Relaxed crystal structures

VCr (Cmmm), relaxed in r2SCAN:
{"group": "Cmmm", "cell": {"a": 2.912, "b": 4.119, "c": 4.262}, "sites": [["V", "2a", 0, 0, 0], ["Cr", "2c", 0.5, 0, 0.5]]}

VCr (Cmmm), no spin, relaxed in r2SCAN:
{"group": "Cmmm", "cell": {"a": 2.897, "b": 4.201, "c": 3.998}, "sites": [["V", "2a", 0, 0, 0], ["Cr", "2c", 0.5, 0, 0.5]]}

VMn (Cmmm), relaxed in r2SCAN:
{"group": "Cmmm", "cell": {"a": 3.041, "b": 4.278, "c": 4.143}, "sites": [["V", "2a", 0, 0, 0], ["Mn", "2c", 0.5, 0, 0.5]]}

VFe (Cmmm), relaxed in r2SCAN:
{"group": "Cmmm", "cell": {"a": 2.963, "b": 4.039, "c": 4.066}, "sites": [["V", "2a", 0, 0, 0], ["Fe", "2c", 0.5, 0, 0.5]]}

VAl (Cmmm), relaxed in r2SCAN:
{"group": "Cmmm", "cell": {"a": 3.479, "b": 4.114, "c": 4.062}, "sites": [["V", "2a", 0, 0, 0], ["Al", "2c", 0.5, 0, 0.5]]}

VAl (Cmmm), no spin, relaxed in r2SCAN:
{"group": "Cmmm", "cell": {"a": 3.562, "b": 3.904, "c": 4.036}, "sites": [["V", "2a", 0, 0, 0], ["Al", "2c", 0.5, 0, 0.5]]}

CrAl (Pm-3m), relaxed in r2SCAN:
{"group": "Pm-3m", "cell": {"a": 3.075}, "sites": [["Cr", "1a", 0, 0, 0], ["Al", "1b", 0.5, 0.5, 0.5]]}

CrAl (Cmmm), no spin, relaxed in r2SCAN:
{"group": "Cmmm", "cell": {"a": 3.124, "b": 4.035, "c": 4.05}, "sites": [["Cr", "2a", 0, 0, 0], ["Al", "2c", 0.5, 0, 0.5]]}

TiSi (Cmmm), relaxed in r2SCAN:
{"group": "Cmmm", "cell": {"a": 3.641, "b": 4.143, "c": 3.811}, "sites": [["Ti", "2a", 0, 0, 0], ["Si", "2c", 0.5, 0, 0.5]]}
